Relaxed surfaces of HgCdO2 (P63/mmc)

Miller indices refer to the conventional cell with roughly a = 3.5 Å, c = 12.4 Å. A slab's termination, or an adsorbate's site, needn't be the most stable one. Unless it was free, the lattice is the bulk crystal's, which may come from another functional.

A (10-10) slab (8 Cd, 8 Hg and 16 O atoms), relaxed in r2SCAN+rVV10:
32
Lattice="3.4572 0 0 0 12.463 0 0 0 25.3581" pbc="T T F"
O 0 7.373 7.266
Hg 0 9.347 7.275
O 0 11.321 7.266
Cd 1.729 6.386 8.219
Cd 1.729 12.309 8.219
O 0 1.137 9.062
Hg 0 3.116 9.073
O 0 5.095 9.062
O 1.729 7.377 10.279
Hg 1.729 9.347 10.288
O 1.729 11.317 10.279
Cd 0 0.033 11.176
Cd 0 6.198 11.176
Hg 1.729 3.116 12.148
O 1.729 1.147 12.154
O 1.729 5.084 12.154
O 0 7.379 13.204
Hg 0 9.347 13.21
O 0 11.316 13.204
Cd 1.729 6.265 14.182
Cd 1.729 12.43 14.182
O 0 1.146 15.079
Hg 0 3.116 15.07
O 0 5.086 15.079
O 1.729 7.368 16.297
Hg 1.729 9.347 16.285
O 1.729 11.326 16.297
Cd 0 0.154 17.139
Cd 0 6.077 17.139
O 1.729 1.142 18.092
Hg 1.729 3.116 18.083
O 1.729 5.09 18.092

A (10-10) slab (12 Cd, 12 Hg and 24 O atoms), relaxed in r2SCAN+rVV10 with the first 16 atoms held:
48
Lattice="3.4572 0 0 0 12.463 0 0 0 31.3462" pbc="T T F"
O 0 7.377 13.178
Hg 0 9.347 13.178
O 0 11.318 13.178
Cd 1.729 0 14.176
Cd 1.729 6.232 14.176
O 0 1.145 15.174
Hg 0 3.116 15.174
O 0 5.086 15.174
O 1.729 7.377 16.172
Hg 1.729 9.347 16.172
O 1.729 11.318 16.172
Cd 0 0 17.17
Cd 0 6.232 17.17
O 1.729 1.145 18.168
Hg 1.729 3.116 18.168
O 1.729 5.086 18.168
O 0 7.373 7.255
Hg 0 9.347 7.263
O 0 11.322 7.255
Cd 1.729 6.386 8.21
Cd 1.729 12.309 8.21
O 0 1.136 9.062
Hg 0 3.116 9.075
O 0 5.095 9.062
O 1.729 7.377 10.264
Hg 1.729 9.347 10.273
O 1.729 11.318 10.264
Cd 0 0.026 11.171
Cd 0 6.206 11.171
O 1.729 1.148 12.163
Hg 1.729 3.116 12.164
O 1.729 5.083 12.163
O 0 7.38 19.183
Hg 0 9.347 19.182
O 0 11.315 19.183
Cd 1.729 6.257 20.175
Cd 1.729 12.437 20.175
O 0 1.145 21.083
Hg 0 3.116 21.074
O 0 5.086 21.083
O 1.729 7.368 22.284
Hg 1.729 9.347 22.271
O 1.729 11.327 22.284
Cd 0 0.154 23.136
Cd 0 6.077 23.136
O 1.729 1.141 24.091
Hg 1.729 3.116 24.083
O 1.729 5.09 24.091
